Relaxed crystal structures

MoP2O7 (P21), relaxed in r2SCAN+U:
{"group": "P2_1", "cell": {"a": 4.915, "b": 8.327, "c": 7.036, "beta": 106.53}, "sites": [["Mo", "2a", 0.2193, 0.25, 0.2285], ["P", "2a", 0.7629, 0.4867, 0.3882], ["P", "2a", 0.6155, 0.0608, 0.9974], ["O", "2a", 0.4339, 0.0772, 0.1402], ["O", "2a", 0.8536, 0.1835, 0.0376], ["O", "2a", 0.2857, 0.3896, 0.0042], ["O", "2a", 0.574, 0.3449, 0.41], ["O", "2a", 0.0088, 0.4301, 0.3149], ["O", "2a", 0.1378, 0.0886, 0.4303], ["O", "2a", 0.5756, 0.604, 0.2206]]}

Mo2O3(PO4)2 (C2/m), relaxed in r2SCAN+U:
{"group": "C2/m", "cell": {"a": 8.244, "b": 6.275, "c": 7.807, "beta": 103.09}, "sites": [["Mo", "4i", 0.1517, 0, 0.2175], ["P", "4i", 0.2461, 0.5, 0.334], ["O", "2a", 0, 0, 0], ["O", "4i", 0.3241, 0, 0.1403], ["O", "8j", 0.1444, 0.3057, 0.2456], ["O", "4i", 0.2642, 0, 0.4721], ["O", "4i", 0.9209, 0, 0.3106]]}

Mo2O3(PO4)2 (P-1), relaxed in r2SCAN+U:
{"group": "P-1", "cell": {"a": 5.064, "b": 5.187, "c": 7.736, "alpha": 79.73, "beta": 81.22, "gamma": 75.03}, "sites": [["Mo", "2i", 0.1537, 0.1535, 0.7836], ["P", "2i", 0.2618, 0.2451, 0.3357], ["O", "1a", 0, 0, 0], ["O", "2i", 0.1176, 0.036, 0.3159], ["O", "2i", 0.142, 0.5243, 0.2314], ["O", "2i", 0.2533, 0.2827, 0.529], ["O", "2i", 0.368, 0.2836, 0.865], ["O", "2i", 0.4297, 0.8265, 0.74]]}

Mo3O6(PO4)2 (C2), relaxed in r2SCAN+U:
{"group": "C2", "cell": {"a": 8.098, "b": 6.269, "c": 10.954, "beta": 98.16}, "sites": [["Mo", "4c", 0.1733, 0, 0.3011], ["Mo", "2a", 0, 0.1703, 0], ["P", "4c", 0.2577, 0.4955, 0.3849], ["O", "4c", 0.0349, 0.0137, 0.148], ["O", "4c", 0.3545, 0.0198, 0.2473], ["O", "4c", 0.153, 0.3079, 0.3241], ["O", "4c", 0.1752, 0.6957, 0.3182], ["O", "4c", 0.271, 1.0064, 0.4799], ["O", "4c", 0.938, -0.0202, 0.3702], ["O", "4c", 0.167, 0.3314, -0.0011]]}

LiMoP2O7 (C2), relaxed in r2SCAN+U:
{"group": "C2", "cell": {"a": 6.655, "b": 8.434, "c": 4.555, "beta": 103.03}, "sites": [["Mo", "2a", 0, 0.32, 0], ["Li", "2a", 0, 0.6934, 0], ["P", "4c", 0.2077, 0.9849, 0.4127], ["O", "2b", 0, 0.9285, 0.5], ["O", "4c", 0.1813, 0.1412, 0.2497], ["O", "4c", 0.2465, 0.8459, 0.2171], ["O", "4c", 0.3652, 1.0039, 0.7118]]}

MoP2O7 (C2), relaxed in r2SCAN:
{"group": "C2", "cell": {"a": 6.607, "b": 8.092, "c": 4.596, "beta": 101.81}, "sites": [["Mo", "2a", 0, 0.32, 0], ["P", "4c", 0.1996, 0.9758, 0.4158], ["O", "2b", 0, 0.8926, 0.5], ["O", "4c", 0.1391, 0.143, 0.2781], ["O", "4c", 0.2594, 0.8557, 0.1907], ["O", "4c", 0.359, 0.994, 0.702]]}

MoP2O7 (P-1), relaxed in r2SCAN+U:
{"group": "P-1", "cell": {"a": 4.981, "b": 5.178, "c": 6.406, "alpha": 94.78, "beta": 106.75, "gamma": 116.6}, "sites": [["Mo", "1a", 0, 0, 0], ["P", "2i", 0.2305, 0.5632, 0.7468], ["O", "1g", 0, 0.5, 0.5], ["O", "2i", 0.1486, 0.7315, 0.9], ["O", "2i", 0.1769, 0.2676, 0.7948], ["O", "2i", 0.4293, 0.2436, 0.2511]]}

LiMoP2O7 (P1), relaxed in r2SCAN+U:
{"group": "P1", "cell": {"a": 4.963, "b": 5.165, "c": 6.31, "alpha": 95.9, "beta": 103.53, "gamma": 117.21}, "sites": [["Li", "1a", 0.807, 0.889, 0.525], ["Mo", "1a", 0.0217, -0.0739, 0.0228], ["P", "1a", 0.2646, 0.4847, 0.7527], ["P", "1a", 0.7755, 0.359, 0.2767], ["O", "1a", 0.0039, 0.377, 0.5106], ["O", "1a", 0.201, 0.6596, 0.9175], ["O", "1a", 0.8466, 0.2101, 0.0987], ["O", "1a", 0.2021, 0.1785, 0.7943], ["O", "1a", 0.849, 0.6789, 0.2663], ["O", "1a", 0.4444, 0.1741, 0.2946], ["O", "1a", 0.5943, 0.6687, 0.727]]}
